Relaxed structures from a DFT study of gaseous MnO3; name: manganese trioxide

They can include metastable forms and fragments. An ion may have rearranged or come apart. Learned potentials proposed many of the starting structures.

The neutral form of MnO3 (1 Mn and 3 O atoms, doublet), relaxed in ωB97X-D3(BJ):
4
pbc="F F F"
Mn 0 0 0
O 0.355 -1.511 0.062
O -1.425 0.446 -0.43
O 1.07 1.065 0.368

The cation of MnO3 (1 Mn and 3 O atoms, charge +1, triplet), relaxed in ωB97X-D3(BJ):
4
pbc="F F F"
Mn -0.626 0.174 0.347
O 0.948 -0.953 0.186
O -1.635 0.538 -0.779
O 1.313 0.241 0.245

The anion of MnO3 (1 Mn and 3 O atoms, charge -1, singlet), relaxed in ωB97X-D3(BJ):
4
pbc="F F F"
Mn 0 0 0
O 0.338 -1.543 0.088
O -1.439 0.468 -0.461
O 1.101 1.075 0.373
